Relaxed structures from a DFT study of these cases:
- an O vacancy near the interface of amorphous HfO2 on amorphous InGaZn4O7
- an O vacancy with added 2 H near the interface of amorphous HfO2 on amorphous InGaZn4O7

They can include metastable forms and reference structures, such as a clean host or a free molecule. Learned potentials proposed many of the starting structures, and made any amorphous part.

A periodic cell (Ga11H2Hf40In11O156Zn44), relaxed in r2SCAN:
264
Lattice="11 0 0 0 11 0 0 0 26.5684" pbc="T T T"
O 4.382 8.658 0.128
O 2.986 6.51 0.605
O 0.015 7.175 0.551
O 9.731 9.513 0.812
In 1.441 2.579 0.886
O 6.788 8.92 0.875
Zn 7.374 7.059 1.083
O 1.918 10.04 1.083
Zn 0.063 10.864 1.129
O 6.179 5.525 1.251
Zn 5.928 1.795 1.361
O 1.325 4.542 1.47
Zn 2.902 8.383 1.465
O 5.235 10.963 1.526
In 7.969 10.476 1.584
Zn 4.424 5.967 1.942
Zn 3.378 0.092 2.107
O 10.834 1.599 2.051
O 7.786 1.43 2.241
Zn 10.153 7.882 2.185
O 5.286 3.247 2.421
O 2.582 1.819 2.474
Zn 5.568 9.064 2.495
O 8.846 4.111 2.642
Zn 6.854 4.321 2.665
Ga 9.25 2.354 2.802
O 8.406 7.234 2.756
O 4.215 7.776 2.84
Zn 1.438 5.173 3.252
O 3.438 5.389 3.57
O 0.059 6.485 3.64
O 7.031 9.923 3.561
In 3.712 3.191 3.729
Zn 0.952 1.817 3.762
O 10.246 9.157 3.873
O 3.916 10.538 3.96
In 8.989 5.676 4.113
Zn 5.731 0.19 4.349
O 1.679 3.513 4.42
O 9.895 1.847 4.523
O 2.147 8.325 4.497
Zn 8.186 8.68 4.496
O 7.022 4.834 4.579
Ga 3.565 6.991 4.6
Zn 10.094 10.91 4.729
Ga 0.364 7.924 4.766
O 5 2.019 4.987
O 1.211 0.258 5.098
Ga 2.688 9.989 5.161
Zn 6.349 3.311 5.478
O 8.239 7.146 5.659
O 5.026 7.345 5.653
Zn 1.006 4.639 5.919
O 10.009 4.915 5.857
Zn 9.511 3.024 6.131
Zn 6.479 6.089 6.077
O 8.83 10.304 6.08
O 2.353 6.062 6.211
O 5.933 10.797 6.349
O 0.064 7.897 6.577
Ga 1.121 1.289 6.673
Zn 4.612 1.28 6.748
O 7.717 2.341 6.73
Zn 5.32 8.934 6.694
Ga 7.622 0.422 6.922
O 0.41 2.947 6.937
O 5.303 4.445 6.865
O 3.21 9.414 6.883
In 9.435 6.503 7.326
O 2.797 1.053 7.41
Zn 3.644 5.223 7.449
Zn 10.136 9.506 7.362
Zn 1.95 7.628 7.541
O 0.024 0.24 7.736
O 7.615 5.422 7.937
O 6.299 8.261 8.288
In 6.546 3.54 8.38
O 5.143 1.942 8.524
Ga 2.608 10.401 8.491
O 7.619 0.169 8.744
Zn 0.577 3.837 8.729
O 10.641 5.535 8.793
O 3.436 6.828 8.81
O 9.358 8.338 8.763
O 2.546 4.085 8.881
O 1.423 9.02 8.91
Zn 3.248 2.294 9.227
Zn 4.574 8.307 9.337
Ga 0.163 0.865 9.475
In 6.668 6.377 9.521
Zn 5.719 0.451 9.602
O 4.139 10.188 9.636
O 10.586 2.547 9.831
In 7.652 9.257 9.792
O 1.97 0.717 9.856
O 5.302 4.827 10.067
In 10.853 8.883 10.32
O 7.276 2.928 10.387
In 3.234 5.453 10.423
Zn 8.253 1.202 10.481
Ga 10.209 5.88 10.522
O 10.015 10.852 10.469
O 6.023 7.959 10.776
O 8.329 6.068 10.895
O 3.94 2.071 11.117
O 6.849 10.9 11.142
O 0.438 7.075 11.198
Zn 5.488 3.269 11.345
Zn 8.314 4.153 11.395
O 8.884 8.771 11.535
In 3.285 10.962 11.56
Zn 10.648 2.561 11.768
O 10.275 4.496 11.795
O 2.2 4.597 12.104
O 3.653 6.864 12.099
O 1.537 9.82 12.076
Zn 2.025 7.957 12.19
Ga 5.137 7.926 12.387
Zn 9.278 10.491 12.366
O 9.053 1.475 12.474
Zn 2.629 2.68 12.467
Zn 8.187 7.32 12.589
O 4.66 9.672 12.71
O 0.912 1.878 13.015
Zn 6.368 10.747 13.019
Zn 0.529 5.434 13.101
O 5.057 3.956 13.181
O 8.037 4.05 13.435
O 3.634 0.891 13.539
O 6.354 7.027 13.468
H 8.822 4.623 13.563
Zn 3.417 5.149 13.567
O 6.548 1.642 13.823
O 1.364 7.173 13.818
Zn 0.919 10.735 13.784
O 9.456 6.466 13.897
Ga 8.318 2.177 14.036
Zn 6.351 5.083 13.987
O 10.034 9.888 14.05
O 7.25 9.421 14.213
Zn 10.651 8.041 14.291
H 0.183 4.602 14.537
Hf 4.734 2.256 14.64
O 2.829 3.192 14.575
Zn 3.878 10.229 14.631
Hf 0.837 2.648 14.964
O 1.991 9.614 15.113
O 4.35 8.364 15.177
O 9.72 2.425 15.266
O 3.181 5.791 15.391
O 0.967 0.826 15.55
Hf 6.25 7.881 15.549
O 7.023 5.926 15.633
Hf 2.313 7.62 15.637
Hf 8.591 9.913 15.676
Hf 9.132 5.919 15.864
O 4.861 0.733 16.014
O 5.082 3.767 16.045
O 0.326 7.237 16.134
O 8.608 7.849 16.135
O 7.86 0.777 16.167
O 8.281 4.14 16.536
O 10.376 9.681 16.628
O 1.451 3.456 16.769
O 6.74 9.466 16.766
Hf 3.232 4.495 16.943
Hf 1.275 10.471 17.033
O 5.327 6.853 17.21
Hf 8.836 2.249 17.331
Hf 6.438 4.889 17.442
O 2.506 8.751 17.445
Hf 6.053 0.186 17.508
O 9.817 6.016 17.795
Hf 10.438 7.953 17.856
O 2.179 0.924 18.012
O 10.401 0.965 18.03
O 2.789 6.156 18.084
O 4.743 4.314 18.423
Hf 0.952 2.366 18.533
O 10.137 3.387 18.495
Hf 4.101 7.841 18.461
O 4.835 9.901 18.598
O 7.778 0.697 18.699
O 7.502 3.311 18.661
O 7.399 6.012 18.829
O 8.791 8.807 18.807
O 0.323 9.632 18.855
O 5.237 1.556 19.122
O 2.318 3.817 19.148
Hf 9.011 4.876 19.361
O 0.586 7.197 19.471
Hf 9.531 10.678 19.554
O 5.634 7.631 19.845
Hf 4.187 3.231 20.048
Hf 1.836 5.665 20.042
Hf 7.671 7.841 20.207
O 3.034 7.585 20.339
O 2.495 10.416 20.314
Hf 4.437 10.959 20.314
Hf 7.218 2.039 20.439
O 0.855 2.004 20.532
O 10.907 4.742 20.642
Hf 1.217 8.864 20.552
O 9.133 1.357 20.712
O 9.009 6.51 20.764
O 5.874 3.525 21.007
O 8.467 3.835 21.1
O 3.535 4.973 21.101
O 10.947 10.466 21.127
O 6.297 0.362 21.16
O 3.505 1.601 21.202
O 8.482 9.625 21.17
Hf 10.291 2.794 21.558
Hf 4.776 7.511 21.706
O 4.699 9.557 21.828
Hf 1.744 0.64 21.885
O 10.84 8.026 22.121
O 6.79 8.11 22.132
O 1.439 6.072 22.194
Hf 10.234 5.956 22.342
O 1.849 9.522 22.543
O 5.778 5.953 22.608
O 7.367 2.25 22.711
Hf 6.82 4.191 22.771
Hf 6.55 10.146 22.752
O 10.956 1.279 22.886
Hf 9.858 9.915 22.851
O 1.908 3.283 23.06
Hf 3.11 4.78 23.112
O 10.394 4.001 23.193
O 8.357 5.674 23.257
O 3.539 7.246 23.294
Hf 1.489 7.783 23.491
O 8.286 10.959 23.538
O 4.724 3.585 23.598
O 2.341 0.818 23.885
O 8.791 8.433 23.88
O 5.687 0.485 24.146
Hf 7.148 7.13 24.097
Hf 0.623 2.446 24.506
O 10.956 6.72 24.501
O 5.946 8.838 24.463
O 0.029 9.595 24.578
Hf 7.668 1.604 24.671
Hf 4.114 1.96 24.748
O 7.393 3.801 24.818
O 2.499 5.689 24.845
Zn 9.304 4.169 24.927
O 9.535 2.109 24.979
O 5.646 6.163 25.23
O 2.25 8.464 25.235
Hf 3.962 7.199 25.429
Hf 1.975 10.463 25.452
Hf 9.886 8.137 25.641
O 2.532 2.836 25.665
O 0.101 4.061 25.766
O 3.786 0.182 25.881
O 8.265 6.963 25.882
O 0.748 0.956 26.104
O 5.5 2.518 26.106
Hf 5.599 10.173 26.059
O 7.332 0.304 26.247
Zn 6.043 4.439 26.151
Hf 1.147 5.694 26.398

A periodic cell (Ga11H2Hf40In11O156Zn44, charge +1, net moment 1 μB), relaxed in r2SCAN:
264
Lattice="11 0 0 0 11 0 0 0 26.5684" pbc="T T T"
O 4.388 8.555 0.175
O 10.946 7.072 0.525
O 2.97 6.412 0.646
O 9.727 9.454 0.82
In 1.461 2.466 0.872
O 6.753 8.93 0.961
Zn 7.346 7.074 1.126
Zn 0.166 10.741 1.067
O 6.185 5.512 1.28
O 1.895 9.925 1.39
Zn 5.888 1.773 1.475
O 1.268 4.436 1.485
Zn 2.879 8.311 1.509
O 5.167 10.958 1.512
In 8.003 10.465 1.586
O 10.851 1.525 2.008
Zn 4.444 5.956 1.992
Zn 3.32 0.018 2.174
O 7.808 1.426 2.211
Zn 10.178 7.886 2.183
O 2.622 1.814 2.488
O 5.358 3.248 2.551
Zn 5.546 9.101 2.601
O 8.887 4.103 2.658
Zn 6.911 4.337 2.699
Ga 9.289 2.339 2.757
O 8.428 7.239 2.767
O 4.243 7.748 2.888
Zn 1.462 5.154 3.232
O 3.446 5.378 3.601
O 0.112 6.511 3.631
O 7.057 9.966 3.59
Zn 0.968 1.817 3.729
In 3.727 3.185 3.766
O 10.261 9.168 3.893
O 4.006 10.532 4.003
In 9.036 5.695 4.112
Zn 5.785 0.217 4.439
O 1.699 3.502 4.429
O 9.942 1.861 4.492
O 2.188 8.353 4.534
Zn 8.225 8.717 4.495
O 7.078 4.878 4.608
Ga 3.584 6.993 4.641
Zn 10.147 10.929 4.725
Ga 0.407 7.952 4.767
O 5.041 2.05 5.044
O 1.275 0.288 5.099
Ga 2.739 10.013 5.173
Zn 6.386 3.359 5.504
O 8.279 7.195 5.663
O 5.039 7.379 5.713
O 10.053 4.954 5.85
Zn 1.05 4.676 5.903
Zn 9.565 3.055 6.099
Zn 6.522 6.147 6.083
O 8.89 10.368 6.099
O 2.39 6.093 6.181
O 5.989 10.829 6.426
O 0.117 7.952 6.585
Ga 1.2 1.34 6.654
O 7.777 2.409 6.734
Zn 4.699 1.334 6.809
Zn 5.304 8.949 6.826
Ga 7.686 0.489 6.937
O 0.462 2.984 6.919
O 5.375 4.501 6.892
O 3.239 9.481 6.906
In 9.477 6.573 7.305
O 2.869 1.138 7.423
Zn 3.731 5.336 7.422
Zn 10.189 9.565 7.379
Zn 2.003 7.701 7.553
O 0.126 0.278 7.73
O 7.654 5.551 7.985
In 6.624 3.678 8.445
O 6.271 8.371 8.433
Ga 2.661 10.476 8.498
O 5.245 2.049 8.562
Zn 0.649 3.902 8.691
O 10.736 5.615 8.708
O 3.506 6.914 8.71
O 7.725 0.278 8.754
O 9.416 8.415 8.792
O 2.599 4.182 8.883
O 1.492 9.093 8.956
Zn 3.321 2.401 9.2
Ga 0.216 0.959 9.449
Zn 5.798 0.505 9.579
In 6.733 6.537 9.586
Zn 4.562 8.353 9.64
O 4.195 10.293 9.635
O 2.022 0.826 9.848
O 10.604 2.636 9.762
In 7.752 9.387 9.858
O 5.364 4.971 10.085
In 3.305 5.602 10.373
Ga 10.252 5.954 10.409
In 10.928 8.993 10.357
Zn 8.303 1.409 10.462
O 7.38 3.172 10.496
O 10.096 10.976 10.483
O 8.441 6.187 10.875
O 6.314 8.116 10.95
O 6.961 0.076 11.114
O 3.976 2.231 11.095
O 0.524 7.125 11.141
Zn 5.541 3.395 11.352
In 3.32 0.119 11.516
O 3.81 7.419 11.497
O 9.058 8.91 11.564
Zn 10.653 2.68 11.698
Zn 8.386 4.386 11.695
O 10.418 4.615 11.736
O 2.349 4.84 12.12
O 1.573 9.937 12.062
Zn 2.177 8.115 12.187
Zn 2.632 2.833 12.39
Zn 9.419 10.661 12.382
O 9.069 1.64 12.45
Ga 5.25 8.126 12.518
Zn 8.341 7.432 12.55
O 4.77 9.944 12.593
Zn 0.606 5.845 12.764
O 0.922 2.07 12.955
Zn 6.463 10.946 12.962
O 5.005 3.986 13.221
O 6.574 7.007 13.424
O 3.561 1.014 13.491
O 8.117 4.324 13.659
Zn 3.315 5.028 13.799
O 9.79 6.532 13.827
O 1.636 7.234 13.812
Zn 1.035 10.629 13.803
O 6.584 1.768 13.857
Ga 8.315 2.471 13.947
Zn 6.323 5.126 13.891
O 10.112 9.897 14.05
O 7.182 9.498 14.082
Zn 10.876 8.069 14.418
O 4.449 8.183 14.43
O 2.788 3.213 14.514
Zn 4.013 10.329 14.501
Hf 4.718 2.256 14.628
H 0.172 4.935 14.944
Hf 0.889 2.51 14.951
O 9.807 2.433 15.156
O 2.257 9.669 15.151
O 0.949 0.709 15.496
Hf 8.791 5.765 15.476
Hf 6.228 7.879 15.455
Hf 8.54 9.891 15.54
O 3.063 5.686 15.566
H 0.318 4.818 15.681
Hf 2.731 7.698 15.679
O 6.717 5.87 15.798
O 8.47 7.779 15.796
O 4.873 0.638 15.91
O 7.871 0.695 16.22
O 4.942 3.624 16.167
O 0.709 7.626 16.193
O 8.16 3.948 16.305
O 6.692 9.428 16.677
O 10.197 9.676 16.666
O 1.531 3.28 16.791
O 4.739 7.406 16.813
Hf 1.23 10.321 17.005
Hf 8.925 2.204 17.11
Hf 3.206 4.423 17.124
O 9.75 5.915 17.28
Hf 6.049 0.129 17.507
Hf 6.509 4.458 17.471
O 2.585 8.822 17.537
Hf 10.362 7.817 17.667
O 2.047 0.757 18.046
O 10.305 0.926 18.08
O 10.202 3.448 18.225
O 7.284 2.725 18.262
O 2.826 6.092 18.28
O 4.78 4.3 18.544
Hf 0.886 2.26 18.572
Hf 4.03 7.883 18.563
O 4.869 9.86 18.689
O 7.493 5.67 18.752
O 8.726 8.522 18.751
O 0.265 9.451 18.782
O 7.608 0.221 18.856
O 5.156 1.489 19.151
O 2.305 3.718 19.203
Hf 9.368 5.001 19.264
O 0.396 6.961 19.354
Hf 9.424 10.487 19.48
O 5.617 7.422 19.824
Hf 4.199 3.176 20.131
Hf 1.816 5.569 20.112
Hf 7.221 1.876 20.275
Hf 7.655 7.711 20.251
O 8.565 3.57 20.439
O 2.448 10.264 20.443
Hf 4.386 10.92 20.36
O 2.884 7.528 20.463
Hf 1.109 8.742 20.454
O 0.648 1.952 20.557
O 9.037 1.059 20.72
O 10.912 4.671 20.694
O 8.956 6.382 20.893
O 3.375 1.567 21.141
O 5.924 3.328 21.097
O 8.537 9.395 21.105
O 10.954 10.337 21.098
O 3.563 4.936 21.169
O 6.178 0.417 21.315
Hf 10.003 2.652 21.599
Hf 4.754 7.358 21.702
Hf 1.621 0.622 21.846
O 4.655 9.438 21.801
O 10.962 7.952 22.075
O 6.718 8.059 22.161
O 1.424 5.939 22.261
Hf 10.201 5.875 22.478
O 7.882 2.435 22.646
O 5.829 5.852 22.577
Hf 9.834 9.799 22.799
Hf 6.377 10.094 22.826
O 10.858 1.136 22.928
O 1.783 9.64 22.946
O 1.785 3.263 22.991
Hf 6.596 4.013 22.954
O 10.315 3.912 23.173
Hf 3.001 4.689 23.157
O 3.564 7.192 23.325
O 8.29 5.446 23.425
Hf 1.526 7.664 23.508
O 8.213 10.813 23.457
O 4.659 3.466 23.619
O 2.345 0.964 23.782
O 8.84 8.207 23.754
Hf 7.114 7.054 24.076
O 5.699 0.552 24.167
Hf 0.584 2.42 24.488
O 10.932 6.656 24.455
O 5.94 8.811 24.52
O 10.838 9.574 24.639
Hf 7.791 1.439 24.653
Hf 4.063 1.88 24.868
O 7.228 3.515 24.939
Zn 9.177 4.083 24.899
O 2.432 5.668 24.85
Hf 1.873 10.388 25.015
O 9.572 2.021 25.072
O 5.598 6.039 25.195
O 2.186 8.371 25.287
Hf 3.932 7.12 25.489
O 2.427 2.87 25.622
Hf 9.847 8.067 25.642
O 3.685 -0.001 25.743
O 0.005 4.046 25.724
O 8.162 7.007 25.893
O 0.827 0.831 26.027
Hf 5.543 10.117 26.147
O 7.324 0.251 26.238
O 5.189 2.534 26.342
Zn 5.953 4.356 26.257
Hf 1.102 5.594 26.432

A periodic cell (Ga11H2Hf40In11O156Zn44, charge +2), relaxed in r2SCAN:
264
Lattice="11 0 0 0 11 0 0 0 26.5684" pbc="T T T"
O 4.379 8.581 0.203
O 10.946 7.095 0.545
O 2.963 6.441 0.653
O 9.713 9.472 0.84
In 1.427 2.491 0.87
O 6.751 8.947 0.961
Zn 7.337 7.09 1.126
Zn 0.159 10.754 1.06
O 6.169 5.531 1.296
Zn 5.879 1.793 1.477
O 1.262 4.46 1.494
Zn 2.848 8.327 1.501
O 1.862 9.936 1.473
O 5.154 10.975 1.535
In 7.989 10.489 1.585
O 10.831 1.54 2.031
Zn 4.425 5.986 1.992
Zn 3.303 0.041 2.178
O 7.794 1.438 2.248
Zn 10.161 7.907 2.187
O 2.599 1.84 2.49
O 5.369 3.254 2.591
Zn 5.53 9.112 2.57
O 8.883 4.121 2.69
Zn 6.909 4.367 2.7
Ga 9.276 2.355 2.776
O 8.414 7.253 2.788
O 4.223 7.773 2.907
Zn 1.446 5.171 3.238
O 3.426 5.399 3.613
O 7.033 9.971 3.596
Zn 0.956 1.828 3.733
O 0.092 6.515 3.666
In 3.703 3.203 3.753
O 10.233 9.181 3.916
O 3.963 10.574 4.025
In 9.027 5.714 4.137
Zn 5.756 0.218 4.426
O 9.924 1.885 4.521
O 1.683 3.512 4.454
Zn 8.197 8.707 4.477
O 7.069 4.896 4.623
Ga 3.568 7.026 4.633
O 2.159 8.371 4.569
Zn 10.112 10.947 4.728
Ga 0.378 7.966 4.788
O 5.006 2.061 5.046
O 1.232 0.309 5.129
Ga 2.701 10.04 5.183
Zn 6.34 3.374 5.463
O 8.258 7.212 5.689
O 5.002 7.386 5.743
Zn 1.024 4.694 5.911
O 10.025 4.981 5.896
Zn 9.534 3.08 6.114
Zn 6.503 6.17 6.078
O 8.866 10.405 6.115
O 2.347 6.113 6.201
O 5.959 10.843 6.422
O 0.079 7.974 6.606
Ga 1.144 1.375 6.673
O 7.736 2.434 6.74
Zn 4.649 1.33 6.793
Zn 5.274 8.972 6.829
Ga 7.65 0.508 6.942
O 5.337 4.52 6.871
O 3.22 9.511 6.913
O 0.429 3.026 6.964
In 9.45 6.598 7.349
O 2.821 1.164 7.424
Zn 3.712 5.377 7.411
Zn 10.166 9.608 7.391
Zn 1.981 7.731 7.547
O 0.042 0.364 7.766
O 7.61 5.559 7.996
In 6.575 3.681 8.396
O 6.23 8.381 8.443
O 5.197 2.062 8.534
Ga 2.625 10.507 8.498
Zn 0.629 3.981 8.717
O 3.481 6.932 8.712
O 7.669 0.287 8.754
O 10.641 5.634 8.826
O 9.363 8.439 8.782
O 2.582 4.21 8.9
O 1.433 9.14 8.912
Zn 3.274 2.412 9.195
Ga 0.191 1.046 9.485
Zn 5.741 0.547 9.594
In 6.704 6.55 9.589
O 4.155 10.304 9.63
Zn 4.523 8.369 9.656
O 1.99 0.841 9.849
In 7.685 9.398 9.85
O 10.656 2.744 9.884
O 5.354 4.97 10.087
In 10.887 9.053 10.332
O 7.318 3.099 10.398
In 3.294 5.619 10.377
O 10.054 0.031 10.473
Zn 8.274 1.35 10.475
Ga 10.231 6.078 10.531
O 8.393 6.16 10.911
O 6.274 8.094 10.967
O 6.892 0.065 11.11
O 3.967 2.191 11.063
O 0.504 7.226 11.143
Zn 5.493 3.363 11.318
In 3.287 0.088 11.525
O 3.74 7.44 11.476
O 8.999 8.934 11.526
Zn 8.139 4.354 11.589
Zn 10.601 2.7 11.803
O 10.374 4.742 11.949
Zn 2.06 8.099 12.144
O 1.528 9.965 12.072
O 2.467 4.794 12.152
O 9.041 1.628 12.425
Zn 2.676 2.767 12.429
Zn 9.422 10.651 12.393
Ga 5.163 8.095 12.536
Zn 8.198 7.547 12.598
O 4.747 9.917 12.584
H 9.921 5.225 12.71
O 0.938 2.088 12.96
Zn 6.452 10.874 12.974
O 5.101 3.91 13.201
Zn 0.968 5.52 13.277
O 6.451 6.967 13.424
O 3.591 1.002 13.472
O 8.107 4.245 13.537
Zn 3.523 4.942 13.831
O 9.599 6.544 13.769
O 1.629 7.273 13.81
Zn 1.003 10.655 13.848
O 6.604 1.677 13.884
Zn 6.377 5.081 13.947
Ga 8.308 2.428 13.956
O 7.24 9.414 14.046
O 10.102 9.868 14.033
Zn 10.825 8.003 14.344
O 2.848 3.178 14.539
H 0.328 4.622 14.503
O 4.42 8.224 14.471
Zn 3.971 10.305 14.513
Hf 4.754 2.197 14.659
Hf 0.896 2.621 14.953
O 9.784 2.362 15.144
O 2.209 9.676 15.172
O 0.958 0.775 15.509
O 3.126 5.704 15.515
Hf 8.853 5.765 15.538
Hf 6.203 7.853 15.467
Hf 8.553 9.855 15.561
Hf 2.666 7.698 15.696
O 6.767 5.863 15.792
O 4.856 0.605 15.93
O 8.508 7.768 15.869
O 4.979 3.636 16.129
O 0.651 7.513 16.136
O 7.87 0.655 16.249
O 8.169 3.929 16.264
O 10.24 9.666 16.636
O 6.682 9.415 16.653
O 1.526 3.332 16.801
O 4.748 7.388 16.834
Hf 1.223 10.402 17.018
Hf 8.945 2.184 17.094
Hf 3.207 4.451 17.099
O 9.768 5.906 17.341
Hf 6.062 0.115 17.517
Hf 6.518 4.436 17.464
O 2.535 8.818 17.537
Hf 10.389 7.829 17.67
O 2.079 0.809 18.073
O 10.342 0.909 18.056
O 7.296 2.713 18.248
O 10.171 3.427 18.25
O 2.813 6.104 18.252
O 4.773 4.284 18.515
Hf 0.891 2.297 18.579
Hf 4.018 7.9 18.562
O 7.479 5.655 18.745
O 8.736 8.529 18.747
O 4.856 9.864 18.684
O 0.259 9.47 18.79
O 7.606 0.205 18.874
O 5.168 1.493 19.155
O 2.301 3.741 19.221
Hf 9.348 5 19.279
O 0.417 6.99 19.372
Hf 9.433 10.492 19.492
O 5.617 7.441 19.824
Hf 4.194 3.188 20.125
Hf 1.816 5.587 20.113
Hf 7.214 1.878 20.274
Hf 7.657 7.734 20.25
O 2.445 10.277 20.446
Hf 4.382 10.933 20.36
O 8.543 3.578 20.462
O 2.889 7.537 20.456
Hf 1.109 8.755 20.46
O 0.642 1.97 20.563
O 9.036 1.073 20.717
O 10.903 4.688 20.702
O 8.946 6.395 20.896
O 3.372 1.581 21.136
O 5.917 3.333 21.1
O 8.55 9.399 21.108
O 10.953 10.35 21.11
O 3.574 4.96 21.168
O 6.171 0.427 21.327
Hf 9.996 2.662 21.604
Hf 4.755 7.369 21.699
Hf 1.617 0.639 21.842
O 4.644 9.449 21.803
O 10.958 7.964 22.091
O 6.715 8.079 22.172
O 1.424 5.958 22.265
Hf 10.201 5.888 22.476
O 5.828 5.865 22.592
O 7.878 2.436 22.664
Hf 9.825 9.809 22.806
Hf 6.348 10.109 22.843
O 10.856 1.154 22.936
O 1.794 3.295 23.003
Hf 6.594 4.02 22.953
O 1.777 9.657 22.952
O 10.318 3.923 23.183
Hf 3.013 4.719 23.158
O 3.562 7.211 23.326
O 8.29 5.456 23.433
Hf 1.525 7.677 23.516
O 8.196 10.812 23.469
O 4.66 3.481 23.631
O 2.344 0.989 23.781
O 8.839 8.212 23.765
Hf 7.111 7.063 24.077
O 5.679 0.557 24.193
Hf 0.581 2.45 24.483
O 10.938 6.668 24.478
O 5.908 8.815 24.539
Hf 7.793 1.454 24.654
O 10.829 9.592 24.652
Hf 4.049 1.905 24.882
O 7.218 3.526 24.946
Zn 9.169 4.1 24.904
O 2.44 5.695 24.858
Hf 1.859 10.412 24.999
O 9.569 2.037 25.081
O 5.594 6.06 25.212
O 2.189 8.402 25.293
Hf 3.937 7.156 25.489
O 2.414 2.892 25.633
Hf 9.844 8.077 25.648
O 10.999 4.062 25.743
O 3.663 0.022 25.765
O 8.16 7.016 25.903
O 0.821 0.847 26.041
Hf 5.525 10.143 26.147
O 7.301 0.286 26.259
Zn 5.94 4.377 26.253
O 5.167 2.563 26.366
Hf 1.097 5.618 26.429
